Relaxed crystal structures

Ti3N2 (R-3c), relaxed in PBEsol:
{"group": "R-3c", "cell": {"a": 5.136, "c": 14.315}, "sites": [["Ti", "18e", 0.3226, 0, 0.25], ["N", "12c", 0, 0, 0.1594]]}

TiC (Fm-3m), relaxed in LDA:
{"group": "Fm-3m", "cell": {"a": 4.261}, "sites": [["Ti", "4a", 0, 0, 0], ["C", "4b", 0.5, 0.5, 0.5]]}

Ti8N5 (R-3m), relaxed in r2SCAN:
{"group": "R-3m", "cell": {"a": 5.969, "c": 14.509}, "sites": [["Ti", "6c", 0, 0, 0.2453], ["Ti", "18h", 0.1643, 0.8357, 0.0861], ["N", "3a", 0, 0, 0], ["N", "3b", 0, 0, 0.5], ["N", "9d", 0.5, 0, 0.5]]}
